Relaxed structures: P4bm Ba2TiSi2O8(100) on R-3m B6O(10-11)

1 cell of Ba2TiSi2O8(100) on 2 of B6O(10-11), with [001] along [1-210]; the film is strained by +4.2% and +2.4% in the plane and −2.1% along its normal. The learned potential PET-MAD placed the film on the substrate, for up to three pairs of terminations. DFT then relaxed up to 6 Å on each side of the interface, with the rest of the substrate held and the rest of the film rigid, and the same atoms of each slab alone.

The interface (96 B, 10 Ba, 56 O, 10 Si and 5 Ti atoms), relaxed in r2SCAN+rVV10:
177
Lattice="-2.8132 4.5773 0 -7.4477 -4.5773 0 0 0 53.76" pbc="T T F"
O -9.608 0.4 7.408
O -4.478 0.4 7.408
B -7.518 -1.468 7.719
B -2.387 -1.468 7.719
B -6.569 2.268 7.713
B -1.438 2.268 7.713
B -7.421 -3.157 8.126
B -8.981 -0.62 8.125
B -3.85 -0.62 8.125
B -5.104 1.421 8.126
B -6.461 -1.87 9.011
B -4.801 -1.899 9.023
B -7.401 -0.343 9.012
B -2.271 -0.343 9.012
B -6.676 1.151 9.023
B -1.545 1.151 9.023
B -4.144 2.707 9.011
B -2.483 2.679 9.023
B -7.471 -3.1 9.897
B -8.954 -0.689 9.897
B -3.823 -0.689 9.897
B -5.154 1.477 9.897
B -7.457 -1.43 10.416
B -2.327 -1.43 10.416
B -3.848 -2.364 10.453
B -1.53 2.213 10.453
O -9.581 0.417 10.664
O -4.45 0.417 10.664
O -6.816 -1.036 11.705
O -1.685 -1.036 11.705
B -6.129 -3.767 11.941
B -4.589 -2.821 11.9
B -3.811 0.811 11.941
B -2.272 1.757 11.9
B -6.107 -2.096 12.474
B -7.442 0.076 12.474
B -2.311 0.076 12.474
B -3.789 2.481 12.474
B -4.589 -1.776 13.341
B -6.47 1.285 13.341
B -1.34 1.285 13.341
B -2.272 2.801 13.341
B -7.1 -3.319 13.36
B -8.981 -0.258 13.36
B -3.85 -0.258 13.36
B -4.782 1.258 13.36
B -6.129 -2.11 14.227
B -7.463 0.062 14.227
B -2.333 0.062 14.227
B -3.811 2.468 14.227
B -6.168 -3.791 14.801
B -4.628 -2.845 14.76
B -3.85 0.787 14.801
B -2.311 1.733 14.76
O -6.754 -0.998 14.996
O -1.624 -0.998 14.996
O -4.003 -2.46 16.055
O -1.685 2.117 16.055
B -6.906 -4.245 16.25
B -4.589 0.333 16.25
B -6.129 -0.613 16.291
B -0.998 -0.613 16.291
B -4.628 -1.348 16.824
B -6.107 1.057 16.824
B -0.976 1.057 16.824
B -2.311 3.229 16.824
B -6.906 -3.2 17.691
B -6.168 -1.682 17.71
B -7.1 -0.166 17.71
B -1.969 -0.166 17.71
B -8.788 -0.139 17.691
B -3.657 -0.139 17.691
B -4.589 1.377 17.691
B -3.85 2.895 17.71
B -4.65 -1.362 18.577
B -6.129 1.044 18.577
B -0.998 1.044 18.577
B -2.333 3.215 18.577
B -6.945 -4.269 19.11
B -4.628 0.309 19.11
B -6.168 -0.638 19.151
B -1.037 -0.638 19.151
O -3.941 -2.422 19.346
O -1.624 2.155 19.346
O -6.318 -3.879 20.394
O -3.985 0.709 20.382
B -3.308 -2.031 20.612
B -6.907 -1.089 20.616
B -1.768 -1.083 20.612
B -8.445 -2.035 20.66
B -3.291 -0.355 21.146
B -6.935 -2.78 21.187
B -8.426 -0.348 21.185
B -4.616 1.812 21.153
B -4.277 -1.576 22.015
B -1.784 -0.042 22.033
B -6.15 1.48 22.017
B -3.659 3.017 22.041
B -5.968 -1.557 22.053
B -6.897 -0.035 22.051
B -1.02 1.469 22.095
B -1.965 3.013 22.095
B -3.326 -0.312 22.898
B -4.595 1.769 22.916
B -6.885 -2.814 22.972
B -8.432 -0.286 22.968
B -3.256 -1.995 23.288
B -8.329 -1.961 23.366
B -6.96 -1.118 23.451
B -1.782 -1.074 23.501
O -3.968 0.718 23.634
O -6.205 -3.811 23.709
O -1.296 -0.64 24.729
Ba -4.639 -0.133 25.917
Si -3.605 3.438 26.161
O -3.035 1.972 26.328
O -10.095 0.057 26.72
O -2.193 -1.078 27.156
Ti -8.477 0.623 27.442
O -4.417 -2.409 27.568
O -7.478 -0.706 27.711
Si -5.702 2.404 28.212
O -4.901 1.029 28.334
Ba -1.967 1.387 28.605
O -6.546 -3.604 29.049
O -3.001 -1.37 29.632
Ba -5.793 -0.882 29.955
O -8.667 -1.274 30.448
Si -9.496 0.081 30.421
O -0.817 -0.054 30.772
O -6.061 -3.34 31.431
O -3.916 1.709 31.428
Ti -4.889 3.088 31.432
O -3.914 -1.953 32.092
O -6.737 -0.036 32.483
Si -7.595 1.308 32.5
Ba -8.353 -2.433 32.903
O -1.836 -0.608 33.154
O -5.557 -2.896 33.885
Ba -4.627 -0.14 34.132
Si -3.872 3.597 34.539
O -3.014 2.254 34.556
O -7.64 -4.24 34.947
O -2.337 -1.051 35.608
O -7.643 -0.584 35.607
Ti -8.613 0.798 35.606
O -4.539 -2.35 36.269
O -4.904 1.087 36.673
Si -5.787 2.416 36.679
Ba -2.107 1.424 37.102
O -6.699 -3.598 37.325
O -2.974 -1.308 38.068
Ba -5.832 -0.866 38.287
O -8.631 -1.201 38.72
Si -9.512 0.129 38.715
O -0.817 -0.054 39.126
O -6.061 -3.34 39.785
O -3.916 1.709 39.782
Ti -4.889 3.088 39.786
O -3.914 -1.953 40.446
O -6.725 -0.059 40.733
Si -7.574 1.279 40.796
Ba -8.489 -2.509 41.285
O -1.652 -0.636 41.552
O -5.574 -2.999 42.199
Ba -4.779 -0.228 42.515
O -3.109 2.05 42.979
Si -3.957 3.406 43.019
O -7.758 -0.845 43.451
O -2.606 -1.399 43.813
O -0.267 0.073 43.75
Ti -8.581 0.584 43.768
O -4.683 -2.854 44.802
O -5.02 0.775 44.898
Si -5.903 2.096 45.107
Ba -2.687 0.81 45.593
O -2.756 -1.562 46.361

The strained slab of P4bm Ba2TiSi2O8(100) alone (10 Ba, 40 O, 10 Si and 5 Ti atoms), relaxed in r2SCAN+rVV10:
65
Lattice="-2.8132 4.5773 0 -7.4477 -4.5773 0 0 0 34.56" pbc="T T F"
O -1.725 -0.913 6.541
Ba -3.874 0.08 7.309
Si -3.567 3.546 7.795
O -2.788 2.161 8.01
O -7.148 -4.348 8.075
O -4.307 -2.366 9.13
O -1.932 -0.962 9.086
Ti -8.472 0.711 9.107
O -7.564 -0.662 9.43
O -4.801 1.036 9.897
Si -5.62 2.412 9.865
Ba -2.052 1.5 10.419
O -6.622 -3.59 10.682
O -3.05 -1.479 11.333
Ba -5.776 -0.821 11.58
O -8.689 -1.225 12.136
Si -9.53 0.121 12.083
O -0.849 -0.03 12.44
O -6.093 -3.316 13.099
O -3.948 1.732 13.096
Ti -4.921 3.112 13.1
O -3.946 -1.929 13.76
O -6.769 -0.013 14.151
Si -7.627 1.331 14.168
Ba -8.385 -2.409 14.571
O -1.868 -0.584 14.822
O -5.589 -2.872 15.553
Ba -4.659 -0.117 15.799
O -3.046 2.277 16.223
Si -3.904 3.621 16.206
O -0.224 0.361 16.615
O -2.369 -1.027 17.276
O -7.675 -0.561 17.275
Ti -8.645 0.821 17.274
O -4.571 -2.326 17.937
O -4.936 1.111 18.341
Si -5.819 2.439 18.346
Ba -2.139 1.447 18.77
O -6.731 -3.574 18.992
O -3.006 -1.284 19.736
Ba -5.864 -0.843 19.955
O -8.663 -1.178 20.387
Si -9.544 0.152 20.382
O -0.849 -0.03 20.794
O -6.093 -3.316 21.453
O -3.948 1.732 21.45
Ti -4.921 3.112 21.454
O -3.946 -1.929 22.114
O -6.757 -0.036 22.401
Si -7.606 1.303 22.464
Ba -8.521 -2.485 22.953
O -1.683 -0.613 23.219
O -5.606 -2.975 23.866
Ba -4.811 -0.205 24.183
O -3.141 2.074 24.647
Si -3.989 3.43 24.687
O -7.79 -0.821 25.119
O -0.299 0.097 25.418
Ti -8.613 0.607 25.436
O -2.638 -1.375 25.481
O -4.715 -2.83 26.47
O -5.052 0.799 26.566
Si -5.935 2.12 26.774
Ba -2.719 0.833 27.261
O -2.788 -1.539 28.028
